Relaxed crystal structures

Be2AlB2 (P63/mmc), relaxed in r2SCAN:
{"group": "P6_3/mmc", "cell": {"a": 3.382, "c": 9.104}, "sites": [["Al", "2b", 0, 0, 0.25], ["B", "4f", "1/3", "2/3", 0.1497], ["Be", "4f", "1/3", "2/3", 0.9399]]}

Be2AlB2 (Pmma), relaxed in r2SCAN:
{"group": "Pmma", "cell": {"a": 3.088, "b": 3.16, "c": 8.421}, "sites": [["B", "2e", 0.25, 0, 0.0514], ["B", "2e", 0.25, 0, 0.2562], ["Al", "2f", 0.25, 0.5, 0.8395], ["Be", "2e", 0.25, 0, 0.6083], ["Be", "2f", 0.25, 0.5, 0.4018]]}

V2AlB2 (Cmmm), relaxed in r2SCAN:
{"group": "Cmmm", "cell": {"a": 2.972, "b": 11.141, "c": 3.091}, "sites": [["V", "4j", 0, 0.3539, 0.5], ["B", "4i", 0, 0.208, 0], ["Al", "2a", 0, 0, 0]]}

Be2AlB2 (R-3m), relaxed in r2SCAN:
{"group": "R-3m", "cell": {"a": 3.177, "c": 30.866}, "sites": [["Al", "6c", 0, 0, 0.0533], ["B", "6c", 0, 0, 0.1228], ["Be", "6c", 0, 0, 0.1885], ["Be", "6c", 0, 0, 0.4441], ["B", "6c", 0, 0, 0.3319]]}
